Relaxed surfaces of RuHf16Zn15O48 (P1)

Miller indices refer to the conventional cell with roughly a = 9.4 Å, b = 9.4 Å, c = 11.4 Å, alpha = 85.3°, beta = 69.9°, gamma = 96.2°. A slab's termination, or an adsorbate's site, needn't be the most stable one. Unless it was free, the lattice is the bulk crystal's, which may come from another functional.

A (101) slab (32 Hf, 96 O, 2 Ru and 30 Zn atoms), relaxed in r2SCAN with the first 78 atoms held:
160
Lattice="9.3742 0 0 1.9488 11.8225 0 0 0 31.582" pbc="T T F"
O 9.184 10.058 11.748
Hf 10.808 11.416 11.888
O 8.466 3.281 11.957
Zn 4.471 4.004 12.045
O 5.031 0.597 12.254
Hf 1.146 3.097 12.452
O 6.344 5.435 12.459
O 3.142 2.62 12.624
Zn 6.296 7.412 12.565
O 1.306 5.107 12.795
O 4.39 7.977 12.758
Hf 2.873 6.576 12.909
O 2.525 10.128 13.089
Zn 7.963 10.893 13.078
O 8.457 7.469 13.264
O 7.806 0.45 13.484
Zn 7.675 2.431 13.566
Hf 4.651 9.982 13.571
O 6.623 9.547 13.685
O 5.791 3.025 13.789
O 2.785 0.158 13.909
Hf 4.374 1.574 14.036
O 4.025 5.205 13.98
Zn 9.404 5.915 14.086
O 0.562 2.499 14.317
Hf 6.082 5.003 14.531
O 1.871 7.339 14.525
O 8.075 4.57 14.705
Zn 1.735 9.312 14.731
O 9.218 9.895 14.837
O 6.23 7.017 14.891
O 5.507 0.254 15.101
Hf 7.809 8.442 15.066
Zn 1.493 0.968 15.183
O 4.058 9.348 15.4
Hf 7.577 0.049 15.57
O 3.362 2.432 15.593
Zn 3.226 4.407 15.601
O 2.137 11.4 15.748
O 1.33 4.931 15.834
O 7.7 2.059 15.933
Hf 9.278 3.489 16.087
O 8.938 7.106 16.134
Zn 4.979 7.788 16.242
O 5.477 4.425 16.403
Hf 1.628 6.876 16.617
O 6.809 9.272 16.642
Zn 6.67 11.258 16.738
O 3.613 6.44 16.766
O 4.765 11.809 16.909
O 1.775 8.908 16.958
O 1.037 2.13 17.134
Hf 3.362 10.345 17.148
Zn 6.415 2.875 17.221
O 8.942 11.275 17.447
O 8.249 4.321 17.647
Hf 3.102 1.972 17.658
Zn 8.077 6.295 17.726
O 5.099 1.51 17.829
O 6.196 6.86 17.937
O 3.21 3.957 18.067
Hf 4.752 5.362 18.196
O 4.492 9.036 18.221
Zn 9.87 9.714 18.268
O 1.089 6.291 18.483
Hf 6.558 8.821 18.713
O 2.324 11.165 18.709
Zn 0.252 1.324 18.774
O 8.545 8.356 18.87
O 7.74 1.901 18.988
O 6.681 10.837 19.077
Hf 6.317 0.437 19.213
O 5.961 4.081 19.235
O 2.511 1.361 19.514
Hf 8.045 3.886 19.712
Ru 2.213 4.925 19.695
O 3.83 6.31 19.79
Zn 3.709 8.301 19.884
O 8.997 6.849 7.161
O 2.179 9.309 7.345
Hf 10.427 7.801 7.982
O 10.234 11.753 8.022
Zn 7.412 6.737 8.129
O 6.368 8.285 8.122
Zn 4.181 0.218 8.212
O 1.141 1.422 8.284
O 5.463 1.59 8.338
O 4.751 10.799 8.322
Hf 2.696 10.968 8.28
O 3.795 4.13 8.504
Zn 5.733 3.522 8.551
Zn 8.487 1.704 8.752
O 2.163 6.374 8.822
O 7.727 3.402 9.049
Hf 2.44 2.715 9.067
O 6.11 5.568 9.166
Zn 9.127 10.696 9.192
Hf 4.128 6.107 9.382
O 9.398 8.74 9.363
Hf 5.835 9.355 9.572
O 7.237 10.996 9.593
O 4.187 8.08 9.856
O 3.479 1.41 10.057
O 2.273 10.493 10.166
Hf 5.683 1.176 10.411
O 1.456 3.676 10.422
Zn 1.241 5.642 10.454
O 8.723 6.078 10.546
O 7.602 0.671 10.556
Hf 7.424 4.5 10.75
O 5.713 3.185 10.805
O 6.956 8.329 10.984
O 3.631 5.56 11.187
Hf 8.943 8.104 11.288
Ru 3.214 9.046 11.395
O 1.632 7.555 11.539
O 4.818 10.345 11.47
Zn 2.71 0.47 11.563
O 0.884 1.078 11.849
O 0.621 3.382 19.913
O 8.101 5.869 20.021
O 1.787 8.709 20.037
Zn 5.136 11.461 20.013
Hf 9.792 7.188 20.194
O 9.357 11.011 20.351
Zn 4.928 3.147 20.461
O 5.884 8.395 20.677
O 5.332 1.334 20.827
Hf 1.974 10.638 20.766
Zn 6.795 6.778 21.135
O 4.059 10.337 21.107
O 3.34 3.855 21.174
Hf 1.824 2.454 21.33
O 0.49 0.748 21.435
O 1.489 5.964 21.399
O 7.464 3.35 21.63
O 8.576 7.73 21.824
Hf 3.437 5.874 22.146
O 5.613 5.567 22.203
Zn 8.837 10.585 22.382
O 3.045 1.233 22.534
O 3.75 7.82 22.499
Zn 8.496 1.702 22.554
O 10.709 10.131 22.565
O 6.827 10.781 22.618
Hf 5.382 9.194 22.679
Hf 5.102 1.041 22.778
O 0.622 2.951 22.868
Zn 3.73 11.662 22.918
O 7.05 0.634 23.082
Hf 6.702 4.264 23.146
Zn 0.879 4.724 23.54
O 5.477 2.857 23.647
Hf 8.475 7.4 23.732
Zn 2.336 8.848 23.663
O 2.645 5.258 23.76
O 6.641 8.166 23.827
O 8.35 5.348 23.861
O 4.013 10.08 23.877
O 10.124 8.059 24.397

A (101) slab (32 Hf, 96 O, 2 Ru and 30 Zn atoms), relaxed in r2SCAN with the first 78 atoms held:
160
Lattice="9.3742 0 0 1.9488 11.8225 0 0 0 31.5591" pbc="T T F"
O 2.785 0.158 11.805
Hf 4.374 1.574 11.933
O 4.025 5.205 11.876
Zn 9.404 5.915 11.982
O 0.562 2.499 12.213
Hf 6.082 5.003 12.427
O 1.871 7.339 12.422
O 8.075 4.57 12.602
Zn 1.735 9.312 12.627
O 9.218 9.895 12.734
O 6.23 7.017 12.788
O 5.507 0.254 12.997
Hf 7.809 8.442 12.963
Zn 1.493 0.968 13.08
O 4.058 9.348 13.297
Hf 7.577 0.049 13.467
O 3.362 2.432 13.49
Zn 3.226 4.407 13.498
O 2.137 11.4 13.645
O 1.33 4.931 13.73
O 7.7 2.059 13.83
Hf 9.278 3.489 13.983
O 8.938 7.106 14.03
Zn 4.979 7.788 14.139
O 5.477 4.425 14.3
Hf 1.628 6.876 14.513
O 6.809 9.272 14.539
Zn 6.67 11.258 14.635
O 3.613 6.44 14.662
O 4.765 11.809 14.806
O 1.775 8.908 14.855
O 1.037 2.13 15.03
Hf 3.362 10.345 15.044
Zn 6.415 2.875 15.118
O 8.942 11.275 15.343
O 8.249 4.321 15.543
Hf 3.102 1.972 15.555
Zn 8.077 6.295 15.622
O 5.099 1.51 15.725
O 6.196 6.86 15.834
O 3.21 3.957 15.964
Hf 4.752 5.362 16.093
O 4.492 9.036 16.117
Zn 9.87 9.714 16.165
O 1.089 6.291 16.379
Hf 6.558 8.821 16.61
O 2.324 11.165 16.606
Zn 0.252 1.324 16.67
O 8.545 8.356 16.767
O 7.74 1.901 16.884
O 6.681 10.837 16.974
Hf 6.317 0.437 17.109
O 5.961 4.081 17.132
O 2.511 1.361 17.411
Hf 8.045 3.886 17.608
Ru 2.213 4.925 17.591
O 3.83 6.31 17.686
O 0.652 3.459 17.779
Zn 3.709 8.301 17.781
O 1.78 8.759 17.933
O 8.164 5.887 17.978
Hf 9.788 7.244 18.118
O 9.395 10.932 18.187
Zn 5.4 11.655 18.276
O 5.96 8.248 18.484
O 5.324 1.263 18.69
Hf 2.075 10.749 18.683
Zn 5.277 3.24 18.795
O 4.071 10.271 18.854
O 0.287 0.935 19.026
O 3.37 3.805 18.988
Hf 1.853 2.405 19.14
O 1.506 5.957 19.319
Zn 6.944 6.722 19.308
O 7.437 3.298 19.494
O 8.735 8.101 19.715
Hf 3.631 5.811 19.801
Zn 8.604 10.082 19.796
O 4.383 8.694 7.446
O 7.026 11.228 7.363
O 3.817 1.879 7.984
Hf 5.944 9.664 7.999
O 2.281 10.47 8.136
Zn 9.095 2.103 8.175
O 7.708 0.875 8.309
Hf 5.63 1.068 8.271
O 6.065 3.357 8.276
O 0.984 3.466 8.294
Zn 1.318 5.387 8.458
O 8.824 6.055 8.466
Zn 4.04 3.649 8.74
O 7.109 8.283 8.811
Hf 7.405 4.629 9.022
O 3.22 5.34 8.977
Zn 2.7 0.832 9.15
Ru 3.359 9.177 9.154
O 1.743 7.704 9.336
Hf 9.115 8.001 9.371
O 4.902 10.664 9.367
O 0.83 1.121 9.634
Hf 10.753 11.338 9.589
O 9.171 9.989 9.663
O 8.387 3.317 10.04
O 5.205 0.627 10.156
Hf 1.217 3.099 10.396
O 6.437 5.575 10.387
O 3.139 2.595 10.526
Zn 6.282 7.538 10.479
O 4.381 7.939 10.617
O 1.254 5.114 10.739
Hf 2.947 6.449 10.704
O 2.502 10.101 10.937
Zn 8.022 10.876 11.016
O 8.536 7.489 11.18
O 7.809 0.388 11.419
Hf 4.576 10.016 11.423
Zn 7.614 2.318 11.518
O 6.604 9.503 11.551
O 5.815 3.007 11.818
O 5.579 5.414 19.984
O 6.73 10.649 20.02
Zn 8.165 1.588 20.07
O 2.965 1.039 20.246
O 3.585 7.815 20.226
Hf 5.273 9.231 20.238
Zn 9.695 5.114 20.545
O 10.797 10.191 20.582
Hf 5.015 0.76 20.727
O 0.807 3.253 20.765
Zn 1.805 8.353 20.81
O 5.187 2.82 20.959
O 7.066 0.413 21.073
O 8.047 5.718 21.173
O 6.303 7.958 21.334
Hf 6.653 4.218 21.402
O 3.022 5.16 21.641
O 4.436 10.268 21.804
Zn 2.277 0.432 22.065
O 10.327 7.199 22.119
Hf 8.145 7.69 22.105
O 0.28 0.779 22.424
O 8.657 9.623 22.378
O 7.836 2.943 22.534
Zn 3.941 3.359 22.466
Hf 10.324 10.953 22.606
O 4.834 0.647 22.707
Hf 0.587 2.821 22.7
O 2.486 2.241 22.902
O 5.438 4.587 22.966
Zn 6.649 1.49 23.065
Hf 2.2 6.081 23.121
Hf 4.174 9.281 23.512
O 1.08 4.578 23.63
Zn 5.67 6.381 23.603
O 2.315 9.917 23.635
O 7.382 7.068 23.738
O 3.868 7.214 23.706
Zn 7.328 10.767 23.674
O 9.111 11.726 23.982
O 5.715 10.007 24.344

A (1-10) slab (32 Hf, 96 O, 2 Ru and 30 Zn atoms), relaxed in r2SCAN with the first 64 atoms held:
160
Lattice="11.3513 0 0 -3.9903 11.8627 0 0 0 28.9173" pbc="T T F"
O 6.243 1.726 12.01
O 0.53 1.799 12.025
Hf -1.148 10.102 12.087
Hf 4.535 10.084 12.091
O 0.857 6.823 12.385
O 6.507 6.779 12.391
Zn -3.779 11.747 12.475
Zn 1.895 11.68 12.477
O 2.063 4.103 12.606
O 7.724 4.055 12.648
O -3.05 9.494 12.836
Hf 8.141 1.978 12.94
Hf 2.449 2.06 12.897
O 2.613 9.548 12.867
O -1.971 6.666 12.963
O 3.693 6.676 12.953
O 2.405 0 13.223
Zn -0.223 3.643 13.321
O 4.149 11.83 13.256
Zn 5.537 3.583 13.389
O -0.213 9.325 13.739
O 5.475 9.303 13.735
Hf 2.063 5.768 13.773
Hf 7.749 5.752 13.794
O 4.068 2.443 14.092
O 9.755 2.443 14.109
Zn 5.132 7.379 14.132
Zn -0.58 7.421 14.177
O 1.259 11.586 14.359
O 6.956 11.583 14.374
O 0.168 5.156 14.544
O 5.854 5.151 14.559
O 1.247 2.322 14.661
O 6.904 2.307 14.667
Hf 1.676 9.541 14.741
Hf 7.389 9.5 14.664
O 1.674 7.508 14.968
O 7.373 7.485 14.978
Zn -0.998 11.203 14.99
Zn 4.81 11.177 15.004
O 8.677 4.947 15.44
O 3.001 4.98 15.438
Hf -0.373 1.425 15.529
Hf 5.271 1.387 15.536
O -2.324 9.972 15.795
O 3.409 9.987 15.783
Zn 8.304 3.042 15.892
Zn 2.634 3.065 15.873
O 4.56 7.231 16.037
O -1.162 7.245 16.073
O 3.361 0.82 16.254
O 9.063 0.815 16.281
Hf -0.77 5.17 16.371
Hf 4.927 5.16 16.373
O 6.211 9.815 16.413
O 0.508 9.831 16.45
O -0.781 3.147 16.698
O 4.903 3.137 16.698
Zn 2.272 6.727 16.693
Zn 7.959 6.797 16.754
O 6.203 0.563 17.139
O 0.545 0.624 17.169
Hf -1.139 8.941 17.235
Hf 4.609 8.869 17.222
O 7.357 5.055 7.495
O 1.653 5.074 7.561
O 8.025 1.373 7.726
O -2.062 7.632 7.756
O 3.632 7.595 7.774
O 2.342 1.431 7.868
Hf 8.159 3.218 8.07
Hf 2.418 3.283 8.247
Zn 5.665 4.883 8.433
Zn -0.094 4.921 8.465
O -0.052 10.225 8.53
O 5.633 10.203 8.516
O 9.997 3.547 8.678
Hf 2.168 6.838 8.712
Hf 7.853 6.836 8.694
Zn 2.954 0.005 8.908
Zn 8.665 0.016 8.878
O 4.269 3.695 8.914
Zn -0.9 8.561 8.92
Zn 4.778 8.554 8.917
O 5.203 0.734 9.234
O 10.756 0.718 9.316
O 5.805 6.508 9.401
O 0.107 6.569 9.375
O 6.978 3.396 9.632
Hf 1.59 10.63 9.648
Hf 7.242 10.62 9.674
O 1.197 3.478 9.776
O 1.858 8.591 9.77
O 7.511 8.565 9.774
O 8.745 5.952 10.191
O 3.014 6.035 10.281
Hf 5.302 2.324 10.367
Hf -0.47 2.385 10.384
O -2.201 11.03 10.371
O 3.505 11.033 10.371
Ru 3.068 3.986 10.73
Zn 8.444 4.154 10.903
O -1.224 8.398 10.953
O 4.487 8.391 10.955
O 3.426 1.951 11.117
O 9.026 2.139 11.119
Hf 4.881 6.346 11.252
Hf -0.748 6.372 11.264
O 0.614 10.807 11.333
O 6.311 10.79 11.383
O -0.796 4.335 11.498
O 4.959 4.279 11.554
Zn 7.902 8.008 11.626
Zn 2.242 8.054 11.641
O 0.875 5.616 17.461
O 6.565 5.622 17.46
Ru 2.212 10.331 17.46
Zn 7.675 10.585 17.471
O 2.208 2.933 17.812
O 7.885 2.893 17.833
O 2.603 8.291 17.872
O 8.295 8.328 17.946
Hf 2.367 0.933 18.027
Hf 8.021 0.877 18.023
O 9.346 5.443 18.062
O 3.678 5.457 18.061
O 4.049 10.619 18.416
O -1.766 10.663 18.37
Zn -0.996 3.021 18.786
Zn 4.665 3.063 18.786
O 0.748 10.305 18.939
O -0.33 7.976 18.952
O 5.389 7.962 18.952
O 6.502 10.296 19.021
O 4.159 1.204 19.127
O 9.834 1.17 19.168
Hf 2.041 4.638 19.178
Hf 7.732 4.614 19.181
Zn -0.482 6.06 19.179
Zn 5.217 6.054 19.181
Hf 1.594 8.402 19.583
Hf 7.311 8.38 19.646
O 0.129 4.274 19.666
O 5.812 4.276 19.676
O 1.366 0.794 20.045
O 7.06 0.779 20.024
O 1.861 6.525 20.069
O 7.558 6.497 20.095
Hf 1.287 11.658 20.186
Hf 6.961 11.653 20.292
O 3.069 3.481 20.4
O 8.751 3.479 20.418
Zn -1.614 10.712 20.389
Zn 4.073 10.708 20.451
O 2.395 9.862 20.834
Zn 2.953 1.697 20.891
Zn 8.625 1.696 20.89
O -3.256 9.852 20.912
O -0.299 11.755 21.407
O 5.356 11.762 21.481

A (110) slab (32 Hf, 96 O, 2 Ru and 30 Zn atoms), relaxed in r2SCAN with the first 60 atoms held:
160
Lattice="11.3513 0 0 2.4559 13.7424 0 0 0 26.5141" pbc="T T F"
O 8.166 4.05 10.995
O 2.433 4.061 11.01
O 5.265 4.707 11.191
O 10.968 4.669 11.204
O 1.707 1.079 11.31
O 7.37 1.112 11.258
Zn 3.767 8.439 11.258
Zn 9.527 8.503 11.323
Hf 0.795 2.904 11.413
Hf 6.433 2.983 11.377
O 4.545 1.97 11.533
O 10.233 1.965 11.554
Zn 6.625 10.951 11.989
Zn 12.294 10.969 12.013
O 3.21 11.78 11.957
O 8.893 11.779 11.966
Hf 3.618 5.437 12.126
Hf 9.367 5.42 12.197
O 6.064 12.84 12.263
O 11.712 12.852 12.289
O 8.058 9.137 12.502
O 2.394 9.154 12.504
O 5.237 9.697 12.658
O 10.894 9.702 12.673
Zn 9.444 13.544 12.685
O 1.706 6.144 12.783
Hf 6.439 7.92 12.813
Zn 3.753 13.514 12.752
O 7.396 6.085 12.851
Hf 12.132 7.959 12.898
O 4.521 7.034 13.022
O 10.233 7.015 13.093
O 0.779 3.096 13.443
O 6.431 3.088 13.421
Zn 9.889 2.245 13.499
Zn 4.177 2.293 13.46
Hf 3.618 10.51 13.605
Hf 9.261 10.515 13.643
O 3.596 4.175 13.749
O 9.318 4.138 13.761
O 5.614 0.468 13.949
O 11.264 0.472 13.993
O 2.787 1.035 14.14
O 8.45 1.027 14.13
Zn 1.365 4.827 14.237
Zn 7.03 4.763 14.303
O 7.351 11.197 14.252
O 13.053 11.224 14.259
Hf 6.448 13.028 14.346
Hf 12.057 13.008 14.402
O 4.535 12.099 14.503
O 10.193 12.065 14.562
O 6.395 8.122 14.889
O 12.129 8.153 14.924
Zn 4.202 7.369 14.96
Zn 9.876 7.366 15.027
Hf 1.155 1.811 15.102
Hf 6.821 1.791 15.085
O 9.239 9.24 15.233
O 3.585 9.255 15.238
O 5.381 10.006 7.52
Zn 3.473 9.854 7.613
O 11.059 10.236 7.552
Zn 9.153 9.831 7.665
O 2.56 11.484 7.945
Hf 11.527 4.234 7.995
O 2.175 8.397 7.996
O 8.183 11.454 7.957
O 9.672 4.71 8.132
O 10.634 7.492 8.068
O 7.839 8.324 8.05
O 3.639 4.655 8.196
O 4.984 6.972 8.381
Zn 6.288 11.626 8.367
Zn 12.012 11.774 8.367
Hf 3.036 6.694 8.524
Hf 8.938 6.731 8.535
O 7.276 5.48 8.681
O 1.228 5.642 8.684
O 3.015 1.386 8.952
O 8.66 1.55 8.958
Hf 5.467 4.829 9.012
Hf 6.065 8.867 9.043
Hf 11.7 8.994 9
O 0.628 2.782 9.145
Zn 8.593 3.403 9.149
Zn 1.217 0.697 9.229
Zn 6.837 0.897 9.217
O 6.117 2.965 9.244
Zn 2.923 3.202 9.27
O 4.971 12.564 9.489
O 10.638 12.652 9.483
O 4.166 9.652 9.816
O 9.833 9.734 9.829
O 13.495 13.419 9.752
O 7.863 13.461 9.754
Hf 3.222 11.528 9.911
Hf 8.921 11.602 9.888
O 6.977 10.426 10.076
O 12.679 10.516 10.103
O 3.118 6.715 10.481
O 8.903 6.776 10.523
Hf 3.708 0.365 10.636
Hf 9.352 0.411 10.636
Zn 12.29 5.974 10.703
Ru 7.075 5.847 10.793
O 6.084 7.699 10.777
O 11.689 7.815 10.785
O 5.57 5.612 15.48
O 11.254 5.596 15.492
O 10.656 2.557 15.626
O 8.482 6.121 15.623
O 2.788 6.16 15.6
Zn 6.852 9.896 15.732
Zn 12.637 9.888 15.729
O 4.982 2.615 15.788
Hf 3.949 4.332 15.817
O 2.056 3.454 15.945
O 7.743 3.457 15.868
Hf 9.699 4.229 15.851
O 6.512 13.218 16.332
O 12.182 13.206 16.411
Zn 4.319 12.315 16.499
O 1.278 0.462 16.647
Hf 6.923 6.934 16.601
O 7.099 0.495 16.655
Hf 12.568 6.892 16.667
Ru 10.301 12.299 16.708
O 11.361 10.535 17.057
O 5.612 10.634 17.052
Hf 3.918 9.387 17.192
Hf 9.562 9.43 17.173
O 8.558 11.201 17.337
O 10.588 7.636 17.432
O 4.956 7.683 17.443
O 2.145 8.494 17.43
O 7.78 8.56 17.378
O 2.866 11.165 17.354
O 9.454 4.366 17.899
O 3.855 4.5 17.856
Zn 4.644 2.498 17.995
Zn 7.527 3.964 17.982
Hf 6.874 12.326 17.998
Zn 1.815 3.751 18.15
Hf 12.634 12.272 18.071
O 1.059 5.577 18.174
O 6.78 5.732 18.201
Zn 10.499 5.853 18.263
Zn 4.884 5.952 18.295
O 6.408 2.548 18.49
Hf 1.557 0.707 18.586
O 2.973 2.074 18.566
Hf 7.166 0.671 18.705
O 10.713 12.578 18.684
O 5.102 12.766 18.784
O 0.52 2.489 18.987
O 7.924 13.507 19.149
O 13.572 13.563 19.145
Zn 10.183 2.018 19.319
O 8.558 1.523 19.771

A (001) slab (16 Hf, 48 O, 1 Ru and 15 Zn atoms), relaxed in r2SCAN with the first 29 atoms held:
80
Lattice="9.3742 0 0 1.0198 9.3194 0 0 0 25.5703" pbc="T T F"
Hf 0.71 2.237 10.825
O 8.001 2.75 10.785
O 0.103 0.287 11.143
O 5.409 0.967 11.37
Hf 6.791 4.253 11.466
O 8.27 7.949 11.467
O 3.91 8.421 11.591
Ru 4.253 2.717 11.746
O 5.653 6.015 11.79
Zn 0.742 5.091 12.089
Hf 3.667 6.343 12.113
O 1.603 6.878 12.103
O 3.129 4.412 12.425
O 8.235 5.155 12.689
O 0.829 2.802 12.78
Zn 7.019 7.086 12.761
Hf 9.848 8.43 12.819
O 5.869 3.252 13.027
O 7.643 0.841 13.189
O 3.545 1.634 13.442
Zn 3.774 9.12 13.447
Hf 5.671 1.138 13.528
O 6.098 8.537 13.779
O 1.883 9.285 14.016
Zn 8.983 1.986 14.121
Hf 2.454 3.284 14.056
O 3.814 6.947 14.083
O 8.848 7.392 14.267
O 1.211 4.99 14.445
O 6.617 3.006 7.557
O 9.157 4.818 7.633
O 5.451 5.366 7.71
Zn 7.321 4.971 7.779
O 2.729 3.877 7.965
Zn 2.284 1.703 8.272
Hf 4.693 3.52 8.292
O 4.262 1.551 8.449
O 0.403 2.008 8.699
Hf 7.835 2.071 8.732
Hf 1.346 5.184 8.737
O 3.325 9.075 8.854
Zn 4.747 6.607 8.97
O 7.306 0.263 9.095
O 9.951 7.107 9.065
O 6.052 7.972 9.341
Hf 8.021 7.411 9.593
O 7.527 5.513 9.867
O 3.114 6.228 9.867
Zn 2.062 8.104 9.94
Hf 3.862 0.194 10.068
O 5.249 3.681 10.164
O 0.896 4.25 10.377
O 2.666 1.912 10.636
Zn 7.311 0.715 11.069
Zn 5.55 4.395 14.5
Hf 8.708 5.438 14.776
O 6.561 5.908 14.798
O 8.046 3.427 15.114
O 3.937 3.835 15.317
O 5.827 1.695 15.481
Hf 5.275 7.342 15.536
O 1.361 2.258 15.63
O 4.088 9.075 15.913
Hf 1.126 0.181 15.975
O 8.439 0.687 16.264
Zn 8.641 8.059 16.37
Hf 7.391 2.352 16.611
O 8.739 6.044 16.73
O 6.701 8.339 16.674
Zn 4.637 0.66 16.831
O 4.39 6.141 16.894
O 1.457 7.9 16.87
Zn 2.43 6.359 17.015
Zn 1.063 3.398 17.224
Hf 4.178 3.949 17.279
O 6.201 3.862 17.559
O 3.893 2.1 17.755
O 2.336 4.619 17.81
Zn 7.769 4.908 17.78
O 8.728 3.178 17.934

A (1-11) slab (32 Hf, 96 O, 2 Ru and 30 Zn atoms), relaxed in r2SCAN with the first 70 atoms held:
160
Lattice="11.9821 0 0 2.7571 12.2084 0 0 0 28.8708" pbc="T T F"
O 11.341 0.89 11.665
O 5.853 1.244 11.813
Zn 8.386 4.425 11.796
O 6.66 9.776 11.767
O 13.451 10.201 11.878
Hf 7.779 11.476 11.899
Zn 4.722 5.592 12.194
O 11.12 6.544 12.233
Hf 1.381 0.385 12.306
O 6.112 7.007 12.391
O 3.989 3.345 12.515
O 11.305 12.198 12.496
Hf 9.713 1.714 12.642
O 10.558 3.634 12.574
Zn 13.039 6.849 12.625
O 3.366 0.332 12.719
Zn 9.395 7.985 12.997
O 3.788 8.856 13.018
Hf 6 2.858 13.085
O 10.771 9.404 13.202
O 8.649 5.708 13.287
O 1.179 2.264 13.401
Hf 2.272 4.024 13.402
O 3.167 5.974 13.375
Zn 5.725 9.127 13.402
O 8.008 2.746 13.451
Hf 10.657 5.229 13.831
Zn 14.009 10.272 13.794
O 8.46 11.245 13.814
O 3.416 11.696 13.971
O 5.847 4.698 14.127
O 13.29 8.128 14.11
Zn 10.388 11.572 14.13
O 12.651 5.129 14.243
Hf 6.973 6.406 14.247
O 7.834 8.357 14.175
Zn 3.955 0.49 14.61
O 10.303 1.424 14.582
Hf 3.303 7.57 14.651
O 5.314 1.934 14.774
O 10.51 7.08 14.907
O 5.959 10.449 14.872
O 12.456 10.74 14.946
Zn 12.227 1.616 15.043
O 5.311 7.472 15.057
Hf 11.578 8.814 15.105
Zn 8.598 2.882 15.343
O 2.946 3.795 15.373
Hf 7.965 9.968 15.447
O 7.839 0.634 15.635
O 9.978 4.311 15.553
O 2.371 0.88 15.748
Zn 4.879 4.069 15.741
O 3.178 9.421 15.706
Hf 4.287 11.124 15.828
O 9.941 9.847 15.894
Zn 1.294 5.2 16.13
Hf 9.807 0.116 16.223
O 7.626 6.142 16.162
O 2.64 6.654 16.359
O 12.495 2.976 16.46
O 7.055 3.257 16.541
Zn 9.569 6.339 16.491
O 7.784 11.834 16.472
O 11.835 0.019 16.599
Hf 6.184 1.319 16.621
Hf 2.513 2.489 17.007
Zn 5.91 7.605 16.963
O 12.363 8.504 16.996
O 7.266 9.055 17.134
O 10.243 4.091 7.506
Zn 11.846 4.822 7.964
O 11.937 0.675 8.377
Zn 8.081 6.098 8.379
O 2.647 6.861 8.364
O 1.574 3.994 8.472
O 7.515 4.179 8.491
O 9.365 7.436 8.593
Zn 4.411 7.151 8.877
Hf 0.836 2.187 9.123
Hf 9.353 3.48 9.132
Zn 13.127 8.132 9.081
O 4.77 2.827 9.245
O 12.131 6.274 9.217
O 6.289 6.48 9.158
O 7.167 9.348 9.182
Zn 13.567 11.653 9.206
O 14.093 9.767 9.272
Zn 9.063 9.358 9.492
Hf 5.797 4.345 9.611
O 11.27 3.166 9.843
Hf 2.118 5.526 9.82
Zn 5.767 10.633 9.903
O 11.766 11.729 9.872
O 4.77 8.539 10.149
O 11.306 8.763 10.1
O 9.349 5.126 10.236
Hf 10.446 6.904 10.248
O 6.895 12.128 10.182
O 4.112 5.409 10.284
Zn 3.995 1.8 10.63
Hf 6.749 8.015 10.614
Zn 7.562 0.695 10.743
O 1.92 1.807 10.761
O 8.706 2.336 10.794
O 9.436 10.779 10.88
O 2.025 7.374 10.983
Hf 3.06 9.268 11.002
O 4.132 11.056 11.011
O 8.742 7.805 11.168
Hf 11.514 10.368 11.338
O 6.471 4.178 11.473
Ru 12.241 2.828 11.625
O 1.426 4.65 11.592
Hf 10.838 3.682 17.337
Zn 2.139 9.186 17.318
O 5.075 5.265 17.376
O 11.703 5.584 17.383
O 9.718 1.956 17.461
O 4.434 2.055 17.621
O 5.094 10.919 17.775
O 11.959 11.224 17.815
Hf 7.091 4.92 17.872
Ru 10.787 9.459 17.888
O 2.574 4.278 17.95
Hf 3.378 6.194 18.086
O 9.823 7.587 18.093
Zn 6.675 12.103 18.073
O 9.104 4.528 18.31
O 4.345 7.973 18.32
O 7.029 0.96 18.494
Zn 3.141 12.135 18.499
O 1.866 1.295 18.666
O 7.09 6.705 18.798
Hf 8.02 8.459 18.815
Hf 11.779 6.979 18.942
Zn 8.322 2.447 18.972
O 2.541 10.13 18.974
O 9.105 10.25 19.003
O 11.858 3.417 19.261
O 6.622 3.596 19.346
Zn 4.853 2.983 19.404
O 1.76 6.298 19.368
Hf 4.747 9.792 19.374
Hf 12.499 10.798 19.631
Zn 1.695 4.219 19.69
O 11.863 8.904 19.663
O 10.932 0.342 19.787
O 6.536 9.259 19.92
Hf 9.262 11.934 19.877
O 4.527 0.408 20.012
Zn 9.741 4.736 20.177
O 3.222 3.063 20.39
O 10.858 6.141 20.397
Hf 2.499 1.121 20.539
O 4.612 11.412 20.518
Hf 11.214 2.087 20.551
O 9.401 2.918 20.678
O 11.025 11.667 20.707
O 0.912 1.839 21.537
